Relaxed point defects in TiO2 (Pbcn)

Each is one defect in a periodic cell, named by the atoms that it adds and removes. Nearby atoms may have rearranged, and its site needn't be the most stable one. Unless it was free, the lattice is the bulk crystal's, which may come from another functional.

One interstitial H atom (HO64Ti32, charge -1), loosely relaxed in r2SCAN+rVV10:
97
Lattice="9.0727 -5.4978 0 9.0727 5.4978 0 0 -5.4978 9.7713" pbc="T T T"
O 7.854 -3.371 0.38
O 12.38 -3.369 0.404
O 8.036 -0.618 0.381
O 12.564 -0.63 0.368
O 17.107 -0.629 0.388
O 7.845 2.112 0.408
O 12.385 2.132 0.363
O 3.43 -0.6 0.512
Ti 9.073 -4.529 1.204
Ti 6.816 -1.756 1.199
Ti 11.324 -1.782 1.191
Ti 15.897 -1.792 1.212
Ti 9.091 0.962 1.241
Ti 13.605 0.973 1.181
Ti 2.214 -1.844 1.267
Ti 4.537 0.998 1.262
O 5.765 -3.36 1.991
O 10.299 -3.375 2.04
O 1.057 -0.619 2.038
O 10.103 -0.632 2.046
O 14.651 -0.633 1.992
O 5.586 -0.613 2.058
O 5.764 2.144 2.073
O 10.303 2.109 2.061
O 8.043 -4.847 2.819
O 3.337 -2.116 2.849
O 7.851 -2.073 2.819
O 12.375 -2.099 2.813
O 16.935 -2.088 2.831
O 12.533 0.63 2.769
O 12.583 -4.834 2.877
O 8.028 0.67 2.854
Ti 6.799 -3.652 3.597
Ti 13.599 -0.926 3.582
Ti 9.1 -6.439 3.657
Ti 11.344 -3.673 3.656
Ti 4.548 -0.939 3.663
Ti 9.077 -0.922 3.676
Ti 6.828 1.844 3.698
Ti 11.427 1.796 3.757
O 5.473 -4.73 4.26
O 10.143 -4.838 4.472
O 1.281 -2.117 4.48
O 5.788 -2.073 4.488
O 10.303 -2.092 4.49
O 14.851 -2.024 4.481
O 10.111 0.64 4.503
O 5.591 0.676 4.494
O 8.179 -6.169 5.268
O 12.589 -6.14 5.285
O 3.341 -3.43 5.313
O 7.835 -3.418 5.266
O 12.389 -3.374 5.283
O 16.92 -3.345 5.294
O 12.614 -0.66 5.265
O 8.032 -0.641 5.292
H 6.344 -5.499 5.724
Ti 11.387 -7.332 6.096
Ti 6.747 -7.151 6.125
Ti 4.766 -4.776 6.143
Ti 9.076 -4.557 6.079
Ti 13.621 -4.535 6.097
Ti 6.819 -1.818 6.117
Ti 11.345 -1.782 6.105
Ti 9.056 0.98 6.106
O 10.154 -6.141 6.942
O 1.223 -3.389 6.938
O 10.296 -3.385 6.914
O 14.828 -3.379 6.922
O 5.59 -0.653 6.926
O 10.115 -0.635 6.932
O 5.792 -3.424 6.951
O 5.411 -6.306 7.171
O 7.827 -7.575 7.734
O 12.401 -7.614 7.735
O 8.019 -4.869 7.698
O 12.571 -4.858 7.716
O 17.098 -4.847 7.721
O 7.855 -2.118 7.734
O 12.314 -2.119 7.748
O 3.494 -4.879 7.761
Ti 9.091 -6.445 8.521
Ti 13.623 -6.444 8.54
Ti 2.307 -3.722 8.526
Ti 11.326 -3.711 8.519
Ti 15.877 -3.668 8.521
Ti 9.081 -0.942 8.545
Ti 6.795 -3.725 8.58
Ti 4.408 -6.5 8.717
O 5.736 -7.623 9.417
O 10.296 -7.596 9.374
O 5.556 -4.86 9.426
O 1.04 -4.848 9.364
O 10.105 -4.843 9.379
O 14.654 -4.849 9.35
O 5.772 -2.116 9.37
O 10.277 -2.107 9.391

One interstitial H atom (HO160Ti80, charge +1), loosely relaxed in r2SCAN+rVV10:
241
Lattice="13.609 0 4.8857 9.0727 -10.9956 -4.8857 9.0727 10.9956 -4.8857" pbc="T T T"
Ti 18.042 0.768 -8.643
O 14.834 -3.397 -7.719
O 14.648 -0.648 -7.725
O 19.181 -0.65 -7.73
O 14.849 2.108 -7.716
O 19.225 2.15 -7.692
H 18.406 2.644 -7.369
O 16.919 -2.112 -6.933
O 21.452 -2.106 -6.932
O 17.094 0.627 -6.943
O 21.614 0.652 -6.931
O 17.014 3.365 -6.945
Ti 13.625 -6.451 -6.123
Ti 11.342 -3.704 -6.104
Ti 15.891 -3.706 -6.091
Ti 20.412 -3.706 -6.104
Ti 13.609 -0.955 -6.099
Ti 18.146 -0.955 -6.098
Ti 22.678 -0.956 -6.099
Ti 11.348 1.793 -6.099
Ti 15.876 1.786 -6.094
Ti 13.611 4.543 -6.105
Ti 18.158 4.632 -6.051
Ti 20.459 1.801 -6.037
O 10.3 -7.602 -5.277
O 14.829 -7.606 -5.275
O 10.116 -4.859 -5.276
O 14.654 -4.858 -5.28
O 19.186 -4.86 -5.277
O 10.301 -2.11 -5.278
O 14.84 -2.109 -5.277
O 19.374 -2.108 -5.279
O 23.905 -2.105 -5.276
O 10.116 0.639 -5.278
O 14.653 0.637 -5.277
O 19.184 0.646 -5.283
O 23.715 0.642 -5.281
O 28.26 0.639 -5.279
O 10.305 3.386 -5.28
O 14.861 3.392 -5.294
O 19.377 3.406 -5.279
O 10.115 6.132 -5.281
O 14.649 6.14 -5.279
O 10.298 8.876 -5.284
O 12.572 -6.121 -4.498
O 17.104 -6.139 -4.486
O 12.384 -3.386 -4.489
O 16.922 -3.389 -4.484
O 21.455 -3.389 -4.488
O 30.693 -0.691 -4.523
O 12.568 -0.639 -4.487
O 17.107 -0.639 -4.488
O 21.639 -0.638 -4.487
O 26.177 -0.639 -4.486
O 12.388 2.109 -4.487
O 16.921 2.108 -4.486
O 21.458 2.108 -4.478
O 25.992 2.106 -4.489
O 12.575 4.853 -4.49
O 17.097 4.872 -4.471
O 21.639 4.856 -4.49
O 12.381 7.602 -4.49
O 16.911 7.617 -4.484
O 12.332 -8.89 -4.448
Ti 13.606 -10.039 -3.661
Ti 6.81 -7.302 -3.663
Ti 15.876 -7.29 -3.661
Ti 11.365 -7.247 -3.687
Ti 9.076 -4.547 -3.664
Ti 13.616 -4.534 -3.664
Ti 18.151 -4.547 -3.659
Ti 22.681 -4.543 -3.66
Ti 6.802 -1.794 -3.661
Ti 11.337 -1.794 -3.662
Ti 15.879 -1.791 -3.659
Ti 20.414 -1.797 -3.661
Ti 24.956 -1.797 -3.66
Ti 9.074 0.953 -3.663
Ti 13.606 0.951 -3.655
Ti 18.146 0.954 -3.659
Ti 27.222 0.956 -3.661
Ti 6.813 3.697 -3.666
Ti 11.342 3.704 -3.661
Ti 15.87 3.696 -3.655
Ti 24.952 3.703 -3.663
Ti 9.076 6.446 -3.663
Ti 13.61 6.448 -3.661
Ti 11.349 9.188 -3.666
Ti 15.87 9.21 -3.659
Ti 29.435 -1.855 -3.643
Ti 22.708 0.933 -3.644
Ti 20.403 3.722 -3.647
Ti 18.128 6.479 -3.632
O 14.829 -8.887 -2.834
O 5.597 -6.146 -2.834
O 10.121 -6.134 -2.825
O 14.645 -6.138 -2.838
O 19.187 -6.14 -2.834
O 23.723 -6.139 -2.835
O 5.763 -3.39 -2.836
O 10.3 -3.389 -2.836
O 14.841 -3.387 -2.836
O 19.376 -3.391 -2.834
O 23.911 -3.389 -2.834
O 5.575 -0.639 -2.833
O 10.112 -0.64 -2.835
O 14.65 -0.64 -2.834
O 19.188 -0.638 -2.837
O 23.723 -0.638 -2.835
O 5.764 2.108 -2.835
O 10.302 2.108 -2.838
O 14.837 2.11 -2.837
O 19.376 2.114 -2.839
O 23.915 2.106 -2.835
O 5.58 4.857 -2.84
O 10.112 4.855 -2.836
O 14.648 4.856 -2.836
O 19.18 4.87 -2.829
O 23.725 4.855 -2.839
O 10.302 7.601 -2.837
O 14.832 7.611 -2.835
O 19.368 7.616 -2.833
O 14.637 10.364 -2.832
O 12.364 -7.613 -2.052
O 17.102 -10.356 -2.045
O 16.916 -7.608 -2.044
O 21.454 -7.613 -2.044
O 12.569 -4.859 -2.049
O 17.108 -4.863 -2.044
O 21.643 -4.86 -2.042
O 26.18 -4.858 -2.047
O 8.031 -4.849 -2.039
O 7.84 -2.104 -2.044
O 12.381 -2.11 -2.043
O 16.92 -2.11 -2.045
O 21.455 -2.109 -2.045
O 25.991 -2.108 -2.044
O 8.031 0.642 -2.045
O 12.568 0.639 -2.045
O 17.106 0.641 -2.045
O 21.644 0.639 -2.044
O 26.183 0.641 -2.044
O 7.842 3.388 -2.042
O 12.381 3.389 -2.044
O 16.917 3.389 -2.043
O 21.453 3.389 -2.045
O 25.996 3.389 -2.047
O 8.033 6.135 -2.045
O 12.568 6.137 -2.045
O 17.098 6.142 -2.033
O 21.641 6.131 -2.05
O 26.185 6.131 -2.049
O 16.911 8.892 -2.044
Ti 15.877 -9.2 -1.22
Ti 20.413 -9.205 -1.231
Ti 13.605 -6.455 -1.223
Ti 18.148 -6.456 -1.219
Ti 22.678 -6.453 -1.222
Ti 6.795 -3.692 -1.215
Ti 11.355 -3.691 -1.227
Ti 15.88 -3.709 -1.222
Ti 20.416 -3.703 -1.216
Ti 9.068 -0.95 -1.22
Ti 13.614 -0.954 -1.215
Ti 18.149 -0.954 -1.222
Ti 22.677 -0.957 -1.211
Ti 4.529 -0.949 -1.22
Ti 2.261 1.798 -1.212
Ti 6.804 1.795 -1.22
Ti 11.337 1.794 -1.221
Ti 15.878 1.794 -1.216
Ti 20.413 1.792 -1.221
Ti 9.072 4.543 -1.217
Ti 13.607 4.543 -1.217
Ti 18.143 4.538 -1.212
Ti 22.687 4.541 -1.221
Ti 15.864 7.298 -1.217
Ti 20.415 7.279 -1.222
Ti 24.952 7.283 -1.224
Ti 18.143 10.045 -1.22
O 14.834 -7.606 -0.393
O 19.383 -7.607 -0.387
O 14.649 -4.862 -0.397
O 19.19 -4.862 -0.394
O 10.111 -4.836 -0.375
O 5.759 -2.101 -0.391
O 10.299 -2.104 -0.394
O 14.84 -2.113 -0.396
O 19.374 -2.109 -0.393
O 1.035 0.616 -0.404
O 10.111 0.642 -0.393
O 14.648 0.639 -0.394
O 19.186 0.641 -0.393
O 5.564 0.65 -0.388
O 10.3 3.388 -0.392
O 14.837 3.389 -0.389
O 19.372 3.386 -0.393
O 14.647 6.139 -0.392
O 19.182 6.132 -0.393
O 19.364 8.875 -0.395
O 21.451 -8.917 0.4
O 17.113 -6.142 0.4
O 21.648 -6.146 0.403
O 12.381 -3.388 0.395
O 16.922 -3.395 0.397
O 21.455 -3.391 0.401
O 3.491 -0.639 0.4
O 8.028 -0.636 0.399
O 12.569 -0.64 0.397
O 17.109 -0.642 0.397
O 21.641 -0.641 0.399
O 7.84 2.109 0.4
O 12.38 2.11 0.396
O 16.916 2.107 0.4
O 21.454 2.107 0.396
O 12.569 4.858 0.4
O 17.103 4.856 0.403
O 21.646 4.851 0.396
O 16.914 7.609 0.399
O 21.447 7.589 0.393
Ti 18.154 -4.551 1.221
Ti 13.608 -4.547 1.219
Ti 11.332 -1.79 1.214
Ti 15.898 -1.811 1.21
Ti 9.068 0.954 1.222
Ti 13.603 0.96 1.219
Ti 18.146 0.954 1.226
Ti 11.341 3.705 1.222
Ti 15.872 3.698 1.229
Ti 18.13 6.442 1.216
O 14.839 -3.395 2.048
O 14.658 -0.648 2.031
O 10.299 2.108 2.05
O 10.112 -0.64 2.051
O 14.833 2.106 2.057
O 12.38 -2.13 2.829
O 16.918 -2.111 2.84
O 12.571 0.626 2.836
O 17.101 0.647 2.847
O 16.918 3.385 2.85
Ti 13.632 -0.996 3.599

One interstitial H atom (HO64Ti32, charge +1), loosely relaxed in HSE06:
97
Lattice="9.0727 -5.4978 0 9.0727 5.4978 0 0 -5.4978 9.7713" pbc="T T T"
O 7.84 -3.419 0.397
O 12.336 -3.397 0.439
O 8.053 -0.655 0.399
O 17.101 -0.682 0.369
O 3.509 -0.645 0.405
O 12.587 -0.626 0.388
O 7.835 2.087 0.392
O 12.387 2.107 0.394
Ti 8.965 -4.718 1.125
Ti 2.275 -1.798 1.22
Ti 6.818 -1.784 1.226
Ti 15.833 -1.839 1.243
Ti 11.371 -1.729 1.201
Ti 4.527 0.95 1.214
Ti 9.081 0.961 1.216
Ti 13.629 0.98 1.222
O 1.036 -0.654 2.04
O 14.643 -0.652 2.041
O 5.767 2.103 2.046
O 10.314 2.104 2.047
O 5.79 -3.386 2.054
O 10.155 -3.337 2.081
O 5.589 -0.649 2.052
O 10.128 -0.634 2.056
H 9.333 -2.848 2.4
O 8.03 -4.864 2.825
O 12.555 -4.838 2.839
O 3.311 -2.097 2.839
O 7.958 -2.129 2.818
O 12.367 -2.104 2.834
O 16.914 -2.1 2.837
O 8.041 0.658 2.844
O 12.586 0.656 2.838
Ti 9.081 -6.46 3.672
Ti 6.811 -3.731 3.672
Ti 11.388 -3.708 3.725
Ti 4.549 -0.96 3.667
Ti 13.605 -0.957 3.661
Ti 9.098 -0.866 3.718
Ti 6.812 1.797 3.675
Ti 11.36 1.803 3.658
O 5.578 -4.849 4.492
O 10.112 -4.841 4.487
O 1.244 -2.092 4.495
O 5.798 -2.097 4.468
O 10.318 -2.082 4.489
O 14.842 -2.094 4.489
O 5.57 0.653 4.484
O 10.111 0.673 4.505
O 8.043 -6.141 5.281
O 12.587 -6.149 5.279
O 3.31 -3.392 5.284
O 7.846 -3.397 5.281
O 12.38 -3.397 5.285
O 16.913 -3.386 5.284
O 8.039 -0.634 5.293
O 12.579 -0.646 5.281
Ti 6.804 -7.268 6.106
Ti 11.351 -7.279 6.113
Ti 13.644 -4.557 6.121
Ti 4.533 -4.534 6.115
Ti 9.082 -4.538 6.111
Ti 6.811 -1.804 6.095
Ti 11.353 -1.783 6.106
Ti 9.067 0.996 6.136
O 5.573 -6.141 6.94
O 10.117 -6.139 6.932
O 1.238 -3.384 6.947
O 5.772 -3.394 6.926
O 10.313 -3.39 6.933
O 14.845 -3.393 6.93
O 5.581 -0.646 6.925
O 10.113 -0.641 6.924
O 7.845 -7.597 7.722
O 12.387 -7.595 7.734
O 8.041 -4.852 7.723
O 17.117 -4.85 7.728
O 3.501 -4.84 7.734
O 12.585 -4.848 7.718
O 7.842 -2.117 7.713
O 12.382 -2.095 7.725
Ti 9.079 -6.459 8.546
Ti 13.626 -6.456 8.54
Ti 6.81 -3.72 8.546
Ti 11.351 -3.715 8.546
Ti 15.878 -3.699 8.545
Ti 9.095 -0.998 8.494
Ti 4.541 -6.458 8.552
Ti 2.27 -3.702 8.563
O 5.786 -7.589 9.384
O 10.319 -7.588 9.379
O 1.035 -4.867 9.37
O 5.562 -4.84 9.381
O 10.116 -4.847 9.375
O 14.652 -4.839 9.373
O 5.765 -2.106 9.374
O 10.311 -2.103 9.37

One interstitial H atom (HO64Ti32, atomic moments summing to 0.9 μB), loosely relaxed in HSE06:
97
Lattice="9.0727 -5.4978 0 9.0727 5.4978 0 0 -5.4978 9.7713" pbc="T T T"
O 17.04 -0.739 0.344
O 7.819 -3.397 0.374
O 12.344 -3.398 0.435
O 8.05 -0.656 0.398
O 3.507 -0.649 0.402
O 12.578 -0.628 0.391
O 7.831 2.07 0.393
O 12.386 2.104 0.397
Ti 9.01 -4.732 1.118
Ti 2.285 -1.804 1.224
Ti 6.825 -1.804 1.214
Ti 15.82 -1.838 1.242
Ti 11.37 -1.74 1.208
Ti 4.534 0.942 1.206
Ti 9.08 0.958 1.212
Ti 13.63 0.973 1.23
O 1.033 -0.666 2.035
O 5.588 -0.661 2.049
O 14.634 -0.652 2.046
O 10.311 2.097 2.047
O 5.783 -3.396 2.052
O 10.204 -3.33 2.097
O 10.124 -0.637 2.053
O 5.76 2.083 2.052
H 9.384 -2.878 2.424
O 12.555 -4.84 2.831
O 3.313 -2.1 2.838
O 7.936 -2.123 2.824
O 12.378 -2.098 2.839
O 16.909 -2.107 2.839
O 8.037 0.656 2.838
O 12.575 0.658 2.839
O 8.014 -4.873 2.893
Ti 9.054 -6.447 3.664
Ti 6.83 -3.731 3.67
Ti 11.41 -3.715 3.729
Ti 4.575 -0.973 3.675
Ti 13.601 -0.955 3.678
Ti 9.091 -0.876 3.716
Ti 6.815 1.792 3.68
Ti 11.354 1.81 3.658
O 5.572 -4.853 4.495
O 10.121 -4.843 4.496
O 1.237 -2.085 4.488
O 5.786 -2.092 4.481
O 10.311 -2.079 4.487
O 14.842 -2.097 4.488
O 5.573 0.65 4.485
O 10.107 0.676 4.496
O 8.046 -6.153 5.294
O 12.583 -6.145 5.276
O 3.309 -3.387 5.28
O 7.854 -3.398 5.29
O 12.391 -3.398 5.287
O 16.913 -3.394 5.283
O 8.028 -0.633 5.284
O 12.572 -0.642 5.282
Ti 6.801 -7.278 6.108
Ti 11.346 -7.27 6.091
Ti 13.645 -4.552 6.13
Ti 4.537 -4.53 6.098
Ti 9.088 -4.538 6.108
Ti 6.837 -1.806 6.133
Ti 11.324 -1.771 6.116
Ti 9.077 0.987 6.139
O 5.577 -6.14 6.935
O 10.119 -6.139 6.936
O 1.237 -3.381 6.931
O 5.77 -3.397 6.924
O 10.314 -3.392 6.931
O 14.84 -3.387 6.926
O 10.095 -0.65 6.89
O 5.582 -0.638 6.935
O 7.845 -7.589 7.716
O 12.389 -7.579 7.719
O 8.043 -4.851 7.724
O 3.509 -4.836 7.72
O 12.579 -4.838 7.719
O 17.113 -4.844 7.728
O 7.835 -2.115 7.71
O 12.377 -2.085 7.727
Ti 9.08 -6.462 8.546
Ti 4.537 -6.445 8.542
Ti 13.625 -6.45 8.539
Ti 2.29 -3.685 8.549
Ti 6.823 -3.702 8.536
Ti 11.349 -3.701 8.55
Ti 15.885 -3.691 8.573
Ti 9.104 -0.925 8.578
O 1.086 -4.882 9.275
O 5.772 -7.582 9.375
O 10.316 -7.586 9.379
O 5.564 -4.84 9.375
O 10.117 -4.843 9.373
O 14.642 -4.84 9.376
O 5.74 -2.117 9.375
O 10.313 -2.105 9.377

One interstitial H atom (HO64Ti32, charge -1), relaxed in HSE06:
97
Lattice="9.0727 -5.4978 0 9.0727 5.4978 0 0 -5.4978 9.7713" pbc="T T T"
O 7.85 -3.378 0.382
O 12.378 -3.381 0.405
O 8.036 -0.628 0.387
O 12.571 -0.641 0.371
O 17.112 -0.636 0.391
O 7.84 2.106 0.406
O 12.379 2.118 0.368
O 3.441 -0.616 0.505
Ti 9.073 -4.515 1.205
Ti 11.327 -1.776 1.19
Ti 15.897 -1.782 1.21
Ti 6.815 -1.749 1.205
Ti 9.095 0.972 1.241
Ti 13.606 0.985 1.185
Ti 2.211 -1.832 1.267
Ti 4.541 1.002 1.256
O 5.773 -3.371 1.992
O 10.307 -3.383 2.041
O 1.047 -0.631 2.041
O 10.101 -0.638 2.044
O 14.648 -0.64 1.996
O 5.579 -0.623 2.06
O 5.77 2.132 2.067
O 10.304 2.105 2.052
O 8.046 -4.836 2.818
O 7.848 -2.065 2.826
O 12.375 -2.089 2.818
O 16.925 -2.081 2.833
O 12.545 0.639 2.778
O 12.586 -4.825 2.872
O 3.328 -2.106 2.85
O 8.037 0.675 2.853
Ti 6.8 -3.661 3.601
Ti 13.603 -0.936 3.586
Ti 9.089 -6.448 3.663
Ti 11.346 -3.685 3.658
Ti 4.546 -0.951 3.663
Ti 9.079 -0.929 3.674
Ti 6.826 1.827 3.694
Ti 11.426 1.794 3.762
O 5.481 -4.726 4.269
O 10.133 -4.829 4.473
O 1.277 -2.105 4.483
O 5.79 -2.066 4.487
O 10.311 -2.082 4.488
O 14.858 -2.023 4.478
O 10.108 0.648 4.502
O 5.584 0.684 4.498
O 8.169 -6.157 5.265
O 12.592 -6.147 5.288
O 3.32 -3.431 5.301
O 7.835 -3.419 5.268
O 12.384 -3.384 5.286
O 16.917 -3.361 5.285
O 12.62 -0.671 5.27
O 8.04 -0.649 5.292
H 6.346 -5.492 5.698
Ti 11.385 -7.323 6.095
Ti 6.744 -7.146 6.119
Ti 4.768 -4.773 6.141
Ti 9.075 -4.544 6.082
Ti 13.619 -4.525 6.102
Ti 6.819 -1.804 6.114
Ti 11.344 -1.778 6.104
Ti 9.063 0.99 6.103
O 10.139 -6.152 6.942
O 1.229 -3.398 6.938
O 5.802 -3.442 6.945
O 10.304 -3.397 6.918
O 14.829 -3.386 6.926
O 5.583 -0.662 6.927
O 10.114 -0.646 6.932
O 5.412 -6.292 7.164
O 7.818 -7.565 7.733
O 12.394 -7.611 7.734
O 8.023 -4.859 7.702
O 12.573 -4.853 7.717
O 17.105 -4.833 7.72
O 7.85 -2.102 7.729
O 12.309 -2.117 7.75
O 3.495 -4.875 7.767
Ti 9.086 -6.455 8.521
Ti 13.619 -6.458 8.541
Ti 2.308 -3.736 8.528
Ti 11.328 -3.724 8.523
Ti 15.878 -3.677 8.524
Ti 9.083 -0.951 8.546
Ti 6.802 -3.727 8.581
Ti 4.409 -6.512 8.708
O 14.647 -4.84 9.349
O 5.743 -7.613 9.42
O 10.301 -7.582 9.377
O 1.034 -4.842 9.366
O 5.561 -4.847 9.42
O 10.1 -4.837 9.377
O 5.779 -2.104 9.368
O 10.282 -2.097 9.388
